Relaxed structures from a DFT study of Ru(EtCp)2 adsorbed on β-Si3N4(0001) with 6.0 NH2 and 6.0 NH per nm²

They can include metastable forms and reference structures, such as a clean host or a free molecule. Learned potentials proposed many of the starting structures, and made any amorphous part.

A slab (C14H63N69RuSi45), relaxed in r2SCAN+rVV10 with the first 60 atoms held:
192
Lattice="13.1581 0 0 -6.5791 11.3953 0 0 0 33" pbc="T T F"
H 10.907 0.976 5
H 6.859 1.361 5
H 1.971 1.461 5
H 4.328 4.775 5
H 0.28 5.159 5
H 8.55 5.26 5
H -2.251 8.573 5
H 6.859 8.957 5
H 1.971 9.058 5
H 4.546 1.866 5.36
H -0.657 2.727 5.36
H 9.268 3.005 5.359
H -2.033 5.664 5.36
H 5.922 6.525 5.36
H 2.689 6.803 5.359
H 4.546 9.463 5.36
H -0.657 10.323 5.36
H -3.89 10.602 5.359
N 8.772 0 6.197
Si 10.487 0.212 6.197
Si 7.731 1.379 6.197
Si 1.52 2.207 6.197
N -0.203 2.392 6.197
N 4.609 2.426 6.197
N 8.752 2.779 6.197
N 2.193 3.798 6.197
Si 3.908 4.011 6.197
Si 1.152 5.177 6.197
Si 8.099 6.006 6.197
N -1.97 6.225 6.197
N 6.376 6.191 6.197
N 2.173 6.577 6.197
N -4.386 7.597 6.197
Si -2.672 7.809 6.197
Si 7.731 8.975 6.197
Si 1.52 9.804 6.197
N -0.203 9.989 6.197
N 4.609 10.023 6.197
N -4.406 10.375 6.197
N 4.386 0 7.649
N 10.985 1.02 7.649
N 1.97 1.372 7.649
N 6.782 1.406 7.649
Si 5.059 1.591 7.649
Si -1.152 2.42 7.649
Si 9.251 3.586 7.649
N -2.193 3.799 7.649
N 4.406 4.818 7.649
N 0.203 5.205 7.649
N 8.549 5.171 7.649
Si -1.52 5.389 7.649
Si 5.427 6.218 7.649
Si 2.672 7.384 7.649
N 4.386 7.597 7.649
N -2.173 8.617 7.649
N 1.97 8.969 7.649
N 6.782 9.003 7.649
Si 5.059 9.188 7.649
Si -1.152 10.017 7.649
Si -3.908 11.183 7.649
N 8.772 0.001 9.133
Si 10.494 0.201 9.103
Si 7.737 1.39 9.102
Si 1.505 2.207 9.104
N -0.219 2.393 9.095
N 4.617 2.412 9.096
N 8.759 2.792 9.094
N 2.193 3.798 9.135
Si 3.914 3.998 9.103
Si 1.158 5.188 9.104
Si 8.085 6.006 9.102
N -1.961 6.211 9.095
N 6.36 6.189 9.094
N 2.18 6.59 9.093
N -4.385 7.597 9.132
Si -2.664 7.797 9.102
Si 7.739 8.987 9.101
Si 1.506 9.805 9.101
N -0.219 9.989 9.095
N 4.618 10.011 9.095
N -4.398 10.389 9.093
N 4.386 0.001 10.649
N 10.993 1.003 10.558
N 1.948 1.374 10.559
N 6.795 1.422 10.558
Si 5.075 1.588 10.56
Si -1.164 2.411 10.557
Si 9.245 3.601 10.555
N 10.963 3.799 10.645
N 4.413 4.796 10.557
N 0.216 5.22 10.561
N 8.53 5.173 10.556
Si -1.505 5.385 10.555
Si 5.415 6.205 10.556
Si 2.669 7.401 10.552
N 4.388 7.597 10.646
N -2.164 8.596 10.558
N 1.951 8.973 10.555
N 6.795 9.015 10.554
Si 5.076 9.184 10.556
Si -1.163 10.005 10.556
Si -3.911 11.197 10.553
N -0.159 2.439 11.938
N 4.56 2.452 11.945
N 8.755 2.726 11.939
N -2.023 6.244 11.938
N 6.426 6.224 11.933
N 2.187 6.518 11.931
N -0.157 10.021 11.937
N 4.564 10.048 11.938
N -4.39 10.301 11.927
Si 10.48 0.227 12.022
Si 7.726 1.364 12.02
Si 1.534 2.206 12.025
Si 3.897 4.026 12.025
Si 1.145 5.165 12.024
Si 8.117 6.004 12.02
Si -2.68 7.82 12.02
Si 7.725 8.951 12.014
Si 1.538 9.809 12.017
N 8.775 0.001 12.184
N 2.193 3.797 12.202
N -4.383 7.591 12.186
H 4.142 1.819 12.628
H 9.511 2.683 12.621
H -0.501 3.105 12.629
H -2.445 5.612 12.617
H 2.96 6.459 12.594
H 6.087 6.903 12.614
H 4.149 9.415 12.621
H -3.626 10.244 12.601
H -0.495 10.699 12.619
H 1.791 0.341 13.406
N 10.922 1.127 13.43
N 2.07 1.314 13.403
N 6.727 1.292 13.428
N 4.354 4.951 13.405
N 0.156 5.148 13.444
N 8.669 5.172 13.432
N -2.237 8.723 13.426
N 6.727 8.887 13.425
N 2.092 8.963 13.416
H 5.332 5.162 13.532
H -0.536 5.886 13.485
H 1.768 8.012 13.531
H 11.902 1.332 13.565
H 6.053 2.032 13.568
H 8.354 4.222 13.571
H -1.258 8.937 13.556
H 6.067 9.64 13.561
H 10.492 0.804 14.285
H 7.223 1.076 14.281
H 1.886 1.74 14.3
H 3.873 4.791 14.28
H 0.702 5.137 14.298
H 8.613 5.712 14.285
H -2.667 8.406 14.284
H 7.235 8.685 14.275
H 2.052 9.477 14.285
H 2.228 3.579 14.777
H 3.397 7.071 14.897
H 4.003 0.906 15.502
H 4.912 3.227 15.516
H 5.731 6.035 15.709
C 2.14 3.57 15.855
C 3.202 7.056 15.96
H 1.047 7.659 16.114
H 5.633 0.899 16.171
H -0.012 4.114 16.178
H 6.118 8.487 16.249
C 4.614 1.25 16.338
C 4.571 2.778 16.454
C 0.953 3.868 16.596
C 1.968 7.376 16.605
H 7.524 7.475 16.623
C 5.615 6.432 16.722
C 3.196 3.266 16.779
C 6.484 7.681 16.887
C 4.17 6.73 16.963
Ru 2.511 5.317 17.09
H 5.262 3.112 17.233
H 4.239 0.784 17.252
H 5.954 5.652 17.409
H 6.466 8.036 17.919
C 1.268 3.761 17.984
C 2.167 7.257 18.015
C 2.643 3.391 18.095
C 3.522 6.861 18.234
H 0.586 3.928 18.803
H 1.426 7.435 18.779
H 3.184 3.226 19.015
H 3.985 6.689 19.195

A slab (C14H63N69RuSi45), relaxed in r2SCAN+rVV10 with the first 60 atoms held:
192
Lattice="13.1581 0 0 -6.5791 11.3953 0 0 0 33" pbc="T T F"
H 10.907 0.976 5
H 6.859 1.361 5
H 1.971 1.461 5
H 4.328 4.775 5
H 0.28 5.159 5
H 8.55 5.26 5
H -2.251 8.573 5
H 6.859 8.957 5
H 1.971 9.058 5
H 4.546 1.866 5.36
H -0.657 2.727 5.36
H 9.268 3.005 5.359
H -2.033 5.664 5.36
H 5.922 6.525 5.36
H 2.689 6.803 5.359
H 4.546 9.463 5.36
H -0.657 10.323 5.36
H -3.89 10.602 5.359
N 8.772 0 6.197
Si 10.487 0.212 6.197
Si 7.731 1.379 6.197
Si 1.52 2.207 6.197
N -0.203 2.392 6.197
N 4.609 2.426 6.197
N 8.752 2.779 6.197
N 2.193 3.798 6.197
Si 3.908 4.011 6.197
Si 1.152 5.177 6.197
Si 8.099 6.006 6.197
N -1.97 6.225 6.197
N 6.376 6.191 6.197
N 2.173 6.577 6.197
N -4.386 7.597 6.197
Si -2.672 7.809 6.197
Si 7.731 8.975 6.197
Si 1.52 9.804 6.197
N -0.203 9.989 6.197
N 4.609 10.023 6.197
N -4.406 10.375 6.197
N 4.386 0 7.649
N 10.985 1.02 7.649
N 1.97 1.372 7.649
N 6.782 1.406 7.649
Si 5.059 1.591 7.649
Si -1.152 2.42 7.649
Si 9.251 3.586 7.649
N -2.193 3.799 7.649
N 4.406 4.818 7.649
N 0.203 5.205 7.649
N 8.549 5.171 7.649
Si -1.52 5.389 7.649
Si 5.427 6.218 7.649
Si 2.672 7.384 7.649
N 4.386 7.597 7.649
N -2.173 8.617 7.649
N 1.97 8.969 7.649
N 6.782 9.003 7.649
Si 5.059 9.188 7.649
Si -1.152 10.017 7.649
Si -3.908 11.183 7.649
N 8.771 0 9.131
Si 10.492 0.2 9.101
Si 7.738 1.39 9.102
Si 1.506 2.208 9.103
N -0.219 2.392 9.095
N 4.617 2.413 9.095
N 8.759 2.792 9.095
N 2.193 3.798 9.132
Si 3.914 3.999 9.102
Si 1.159 5.188 9.102
Si 8.085 6.007 9.102
N -1.962 6.211 9.095
N 6.36 6.191 9.096
N 2.181 6.59 9.094
N -4.386 7.597 9.131
Si -2.665 7.797 9.102
Si 7.738 8.987 9.103
Si 1.505 9.804 9.101
N -0.219 9.99 9.095
N 4.617 10.01 9.095
N -4.399 10.389 9.095
N 4.385 0 10.648
N 10.989 1.004 10.554
N 1.952 1.376 10.557
N 6.794 1.42 10.557
Si 5.074 1.586 10.556
Si -1.163 2.409 10.557
Si 9.246 3.603 10.556
N -2.193 3.799 10.65
N 4.413 4.8 10.557
N 0.216 5.217 10.557
N 8.531 5.176 10.557
Si -1.504 5.386 10.558
Si 5.416 6.207 10.558
Si 2.668 7.4 10.555
N -2.167 8.6 10.555
N 1.949 8.971 10.554
N 6.795 9.017 10.558
Si 5.076 9.187 10.557
Si -1.163 10.006 10.556
Si -3.913 11.198 10.557
N 4.386 7.599 10.651
N -0.159 2.415 11.94
N 4.564 2.448 11.941
N 8.752 2.728 11.938
N 6.421 6.219 11.941
N -2.015 6.252 11.94
N 2.184 6.511 11.933
N -0.158 10.023 11.939
N 4.563 10.054 11.941
N -4.406 10.322 11.939
Si 10.474 0.232 12.017
Si 7.724 1.366 12.019
Si 1.535 2.204 12.023
Si 3.898 4.02 12.018
Si 1.145 5.155 12.019
Si 8.116 6.008 12.021
Si -2.682 7.826 12.018
Si 7.724 8.959 12.021
Si 1.538 9.808 12.017
N 8.771 0.002 12.18
N 2.194 3.793 12.185
N -4.386 7.597 12.182
H 4.143 1.816 12.621
H 9.512 2.682 12.617
H -0.505 3.079 12.631
H -2.435 5.62 12.622
H 2.949 6.453 12.605
H 6.084 6.899 12.622
H 4.12 9.413 12.6
H -3.65 10.278 12.622
H -0.495 10.708 12.615
N 10.894 1.143 13.425
N 6.734 1.299 13.437
N 2.098 1.374 13.43
N 4.337 4.924 13.426
N 0.147 5.098 13.431
N 8.679 5.178 13.43
N -2.245 8.735 13.42
N 2.107 8.949 13.396
N 6.723 8.888 13.431
H -0.522 5.846 13.548
H 1.823 7.982 13.467
H -1.267 8.949 13.55
H 1.786 0.424 13.571
H 11.87 1.322 13.61
H 6.062 2.043 13.562
H 8.368 4.228 13.568
H 5.317 5.131 13.558
H 6.061 9.641 13.559
H 10.399 0.861 14.26
H 7.261 1.134 14.285
H 2.042 1.912 14.284
H 3.911 4.591 14.28
H 0.65 4.916 14.288
H 8.62 5.717 14.283
H -2.668 8.407 14.277
H 7.227 8.702 14.288
H 2.064 9.423 14.29
H 4.127 10.036 14.794
H 0.24 7.823 15.105
H 3.382 7.34 15.174
H 0.283 10.469 15.181
H 5.065 7.141 15.549
C 4.162 9.956 15.869
H -1.514 6.316 15.971
C 4.091 7.352 16.007
C 0.159 7.695 16.187
C 0.465 10.286 16.231
H -1.988 7.981 16.349
H 10.932 0.692 16.547
H 3.638 5.294 16.526
H 0.892 6.933 16.466
C -1.246 7.205 16.547
C 4.127 8.725 16.602
C 4.286 11.038 16.793
C 0.478 8.996 16.854
C 3.751 6.263 17.015
H 7.274 0.954 17.078
Ru 2.418 9.975 17.196
C 0.666 11.281 17.235
H 2.819 6.491 17.537
H -1.312 6.957 17.608
H 4.535 6.158 17.769
C 4.225 9.065 17.99
C 4.322 10.486 18.108
C 0.686 9.21 18.256
C 0.797 10.615 18.491
H 4.225 8.366 18.812
H 0.738 8.437 19.009
H 4.408 11.041 19.029
H 0.956 11.089 19.448

A slab (C14H63N69RuSi45), relaxed in r2SCAN+rVV10 with the first 60 atoms held:
192
Lattice="13.1581 0 0 -6.5791 11.3953 0 0 0 33" pbc="T T F"
H 10.907 0.976 5
H 6.859 1.361 5
H 1.971 1.461 5
H 4.328 4.775 5
H 0.28 5.159 5
H 8.55 5.26 5
H -2.251 8.573 5
H 6.859 8.957 5
H 1.971 9.058 5
H 4.546 1.866 5.36
H -0.657 2.727 5.36
H 9.268 3.005 5.359
H -2.033 5.664 5.36
H 5.922 6.525 5.36
H 2.689 6.803 5.359
H 4.546 9.463 5.36
H -0.657 10.323 5.36
H -3.89 10.602 5.359
N 8.772 0 6.197
Si 10.487 0.212 6.197
Si 7.731 1.379 6.197
Si 1.52 2.207 6.197
N -0.203 2.392 6.197
N 4.609 2.426 6.197
N 8.752 2.779 6.197
N 2.193 3.798 6.197
Si 3.908 4.011 6.197
Si 1.152 5.177 6.197
Si 8.099 6.006 6.197
N -1.97 6.225 6.197
N 6.376 6.191 6.197
N 2.173 6.577 6.197
N -4.386 7.597 6.197
Si -2.672 7.809 6.197
Si 7.731 8.975 6.197
Si 1.52 9.804 6.197
N -0.203 9.989 6.197
N 4.609 10.023 6.197
N -4.406 10.375 6.197
N 4.386 0 7.649
N 10.985 1.02 7.649
N 1.97 1.372 7.649
N 6.782 1.406 7.649
Si 5.059 1.591 7.649
Si -1.152 2.42 7.649
Si 9.251 3.586 7.649
N -2.193 3.799 7.649
N 4.406 4.818 7.649
N 0.203 5.205 7.649
N 8.549 5.171 7.649
Si -1.52 5.389 7.649
Si 5.427 6.218 7.649
Si 2.672 7.384 7.649
N 4.386 7.597 7.649
N -2.173 8.617 7.649
N 1.97 8.969 7.649
N 6.782 9.003 7.649
Si 5.059 9.188 7.649
Si -1.152 10.017 7.649
Si -3.908 11.183 7.649
N 8.773 0.001 9.132
Si 10.494 0.201 9.103
Si 7.738 1.391 9.102
Si 1.506 2.207 9.103
N -0.219 2.392 9.095
N 4.617 2.412 9.095
N 8.76 2.792 9.095
N 2.193 3.798 9.133
Si 3.914 3.998 9.102
Si 1.159 5.189 9.104
Si 8.085 6.007 9.102
N -1.961 6.211 9.096
N 6.36 6.19 9.094
N 2.18 6.591 9.094
N -4.385 7.597 9.132
Si -2.664 7.797 9.103
Si 7.738 8.987 9.102
Si 1.506 9.805 9.101
N -0.219 9.989 9.095
N 4.618 10.01 9.095
N -4.399 10.389 9.094
N 4.386 0 10.648
N 10.993 1.003 10.557
N 1.95 1.375 10.559
N 6.795 1.422 10.556
Si 5.075 1.587 10.557
Si -1.163 2.41 10.557
Si 9.247 3.603 10.555
N -2.193 3.799 10.647
N 4.414 4.797 10.556
N 0.217 5.219 10.561
N 8.532 5.175 10.557
Si -1.503 5.385 10.557
Si 5.416 6.205 10.555
Si 2.667 7.402 10.554
N 4.386 7.596 10.648
N -2.164 8.597 10.558
N 1.951 8.974 10.555
N 6.795 9.015 10.556
Si 5.075 9.183 10.557
Si -1.163 10.006 10.556
Si -3.912 11.198 10.556
N -0.158 2.43 11.938
N 4.562 2.45 11.941
N 8.756 2.728 11.938
N -2.015 6.247 11.942
N 6.426 6.223 11.934
N 2.182 6.519 11.935
N -0.157 10.024 11.937
N 4.562 10.048 11.939
N -4.397 10.312 11.934
Si 10.48 0.228 12.02
Si 7.726 1.365 12.017
Si 1.536 2.209 12.023
Si 3.899 4.024 12.021
Si 1.146 5.16 12.025
Si 8.118 6.006 12.021
Si -2.677 7.821 12.022
Si 7.726 8.954 12.017
Si 1.537 9.812 12.016
N 8.775 0.004 12.181
N 2.196 3.797 12.19
N -4.381 7.594 12.187
H 4.142 1.817 12.622
H 9.511 2.684 12.621
H -0.498 3.103 12.624
H -2.434 5.614 12.623
H 2.96 6.454 12.589
H 6.085 6.898 12.617
H 4.14 9.416 12.619
H -3.636 10.261 12.611
H -0.496 10.703 12.618
N 10.922 1.127 13.43
N 2.08 1.349 13.418
N 6.724 1.299 13.424
N 4.353 4.94 13.41
N 0.162 5.104 13.446
N 8.668 5.173 13.433
N -2.235 8.724 13.428
N 6.722 8.888 13.426
N 2.093 8.969 13.415
H 1.787 0.384 13.485
H 6.062 2.053 13.542
H 5.335 5.132 13.544
H 1.775 8.016 13.518
H 6.057 9.639 13.548
H 11.903 1.328 13.562
H 8.352 4.223 13.568
H -0.521 5.842 13.551
H -1.257 8.94 13.559
H 10.493 0.798 14.284
H 7.226 1.112 14.282
H 1.939 1.83 14.295
H 3.882 4.72 14.278
H 0.697 4.978 14.299
H 8.604 5.71 14.287
H -2.667 8.412 14.286
H 7.225 8.703 14.283
H 2.024 9.473 14.288
H 3.156 6.793 14.769
H 3.353 3 15.326
H 0.621 6.954 15.725
H 5.641 2.466 15.777
H 0.702 3.234 15.819
H 5.573 6.555 15.845
C 2.86 6.867 15.804
H 5.735 4.217 15.951
H 5.32 9.035 16.054
C 2.9 3.193 16.287
C 1.528 6.958 16.311
C 1.497 3.306 16.548
C 5.906 3.27 16.465
H 6.973 3.187 16.68
C 5.263 6.998 16.796
H 6.842 8.499 16.783
C 3.774 6.922 16.903
C 5.754 8.447 16.865
Ru 2.478 5.169 17.131
C 3.608 3.329 17.524
H 5.727 6.409 17.593
C 5.083 3.183 17.742
C 1.61 7.068 17.734
H 5.465 8.911 17.81
C 1.331 3.512 17.951
C 2.992 7.046 18.097
H 5.266 2.213 18.222
H 0.775 7.152 18.413
C 2.628 3.531 18.548
H 0.391 3.635 18.467
H 5.414 3.939 18.461
H 3.385 7.116 19.101
H 2.841 3.667 19.598

A slab (C14H63N69RuSi45), relaxed in r2SCAN+rVV10 with the first 60 atoms held:
192
Lattice="13.1581 0 0 -6.5791 11.3953 0 0 0 33" pbc="T T F"
H 10.907 0.976 5
H 6.859 1.361 5
H 1.971 1.461 5
H 4.328 4.775 5
H 0.28 5.159 5
H 8.55 5.26 5
H -2.251 8.573 5
H 6.859 8.957 5
H 1.971 9.058 5
H 4.546 1.866 5.36
H -0.657 2.727 5.36
H 9.268 3.005 5.359
H -2.033 5.664 5.36
H 5.922 6.525 5.36
H 2.689 6.803 5.359
H 4.546 9.463 5.36
H -0.657 10.323 5.36
H -3.89 10.602 5.359
N 8.772 0 6.197
Si 10.487 0.212 6.197
Si 7.731 1.379 6.197
Si 1.52 2.207 6.197
N -0.203 2.392 6.197
N 4.609 2.426 6.197
N 8.752 2.779 6.197
N 2.193 3.798 6.197
Si 3.908 4.011 6.197
Si 1.152 5.177 6.197
Si 8.099 6.006 6.197
N -1.97 6.225 6.197
N 6.376 6.191 6.197
N 2.173 6.577 6.197
N -4.386 7.597 6.197
Si -2.672 7.809 6.197
Si 7.731 8.975 6.197
Si 1.52 9.804 6.197
N -0.203 9.989 6.197
N 4.609 10.023 6.197
N -4.406 10.375 6.197
N 4.386 0 7.649
N 10.985 1.02 7.649
N 1.97 1.372 7.649
N 6.782 1.406 7.649
Si 5.059 1.591 7.649
Si -1.152 2.42 7.649
Si 9.251 3.586 7.649
N -2.193 3.799 7.649
N 4.406 4.818 7.649
N 0.203 5.205 7.649
N 8.549 5.171 7.649
Si -1.52 5.389 7.649
Si 5.427 6.218 7.649
Si 2.672 7.384 7.649
N 4.386 7.597 7.649
N -2.173 8.617 7.649
N 1.97 8.969 7.649
N 6.782 9.003 7.649
Si 5.059 9.188 7.649
Si -1.152 10.017 7.649
Si -3.908 11.183 7.649
N 8.772 0 9.133
Si 10.494 0.201 9.104
Si 7.738 1.391 9.102
Si 1.505 2.207 9.104
N -0.219 2.392 9.095
N 4.617 2.413 9.095
N 8.76 2.792 9.095
N 2.192 3.798 9.135
Si 3.914 3.998 9.102
Si 1.158 5.189 9.104
Si 8.085 6.006 9.102
N -1.962 6.212 9.093
N 6.36 6.19 9.095
N 2.181 6.589 9.093
N -4.386 7.597 9.133
Si -2.664 7.798 9.102
Si 7.738 8.988 9.102
Si 1.506 9.805 9.1
N -0.219 9.989 9.095
N 4.617 10.011 9.095
N -4.399 10.39 9.094
N 4.386 0.002 10.649
N 10.992 1.003 10.559
N 1.95 1.376 10.56
N 6.795 1.424 10.557
Si 5.075 1.589 10.559
Si -1.162 2.41 10.558
Si 9.246 3.602 10.556
N -2.194 3.798 10.646
N 4.411 4.799 10.556
N 0.215 5.222 10.559
N 8.529 5.174 10.556
Si -1.506 5.385 10.554
Si 5.416 6.206 10.556
Si 2.669 7.399 10.553
N 4.387 7.597 10.647
N -2.165 8.599 10.557
N 1.952 8.971 10.553
N 6.794 9.017 10.556
Si 5.075 9.184 10.557
Si -1.163 10.007 10.556
Si -3.911 11.199 10.555
N -0.158 2.431 11.94
N 4.561 2.453 11.943
N 8.755 2.727 11.94
N -2.034 6.245 11.932
N 6.423 6.222 11.936
N 2.19 6.514 11.935
N -0.155 10.025 11.937
N 4.561 10.049 11.939
N -4.394 10.309 11.932
Si 10.479 0.228 12.023
Si 7.725 1.366 12.02
Si 1.536 2.206 12.028
Si 3.897 4.026 12.021
Si 1.141 5.163 12.026
Si 8.115 6.006 12.02
Si -2.683 7.823 12.019
Si 7.724 8.956 12.017
Si 1.539 9.812 12.011
N 8.774 0.004 12.182
N 2.192 3.799 12.203
N 8.771 7.595 12.187
H 4.14 1.82 12.623
H 9.511 2.683 12.622
H -0.497 3.107 12.625
H -2.465 5.612 12.606
H 2.966 6.443 12.593
H 6.083 6.899 12.618
H 4.143 9.419 12.624
H -3.632 10.256 12.608
H -0.492 10.708 12.615
N 10.923 1.125 13.433
N 2.088 1.337 13.413
N 6.725 1.294 13.427
N 4.345 4.947 13.413
N 0.124 5.133 13.42
N 8.673 5.173 13.429
H -0.587 5.853 13.446
H 1.838 7.983 13.445
N -2.234 8.721 13.425
N 6.722 8.896 13.428
N 2.103 8.957 13.402
H 1.805 0.368 13.464
H 6.059 9.649 13.549
H 11.905 1.324 13.563
H 6.059 2.039 13.57
H 8.362 4.222 13.564
H 5.323 5.152 13.554
H -1.256 8.938 13.551
H 10.501 0.784 14.287
H 7.211 1.063 14.282
H 1.954 1.799 14.302
H 3.883 4.702 14.275
H 0.607 5.083 14.31
H 8.614 5.71 14.283
H -2.659 8.405 14.285
H 7.232 8.714 14.282
H 1.941 9.424 14.283
H 2.157 3.742 14.873
H 3.655 7.216 15.19
H 0.924 7.286 15.223
H 4.492 2.078 15.4
H -0.323 3.417 15.858
C 1.908 3.621 15.919
H 5.092 9.115 15.878
H 3.402 9.612 15.968
H 4.632 4.452 16.233
H 5.989 2.371 16.297
C 1.112 7.181 16.281
C 3.715 7.478 16.25
C 4.901 2.319 16.384
C 0.587 3.443 16.44
C 4.147 8.938 16.396
H 4.48 6.832 16.692
C 4.329 3.641 16.901
C 2.4 7.209 16.911
C 2.839 3.595 17.008
H 4.65 1.495 17.055
H -0.949 6.919 17.117
Ru 1.457 5.267 17.267
C 0.115 6.987 17.285
H 4.273 9.207 17.447
C 0.695 3.307 17.857
H 4.75 3.879 17.882
C 2.077 3.398 18.204
C 2.179 7.033 18.315
H -0.124 3.163 18.544
C 0.776 6.896 18.546
H 2.951 7.008 19.07
H 2.489 3.332 19.2
H 0.301 6.748 19.504
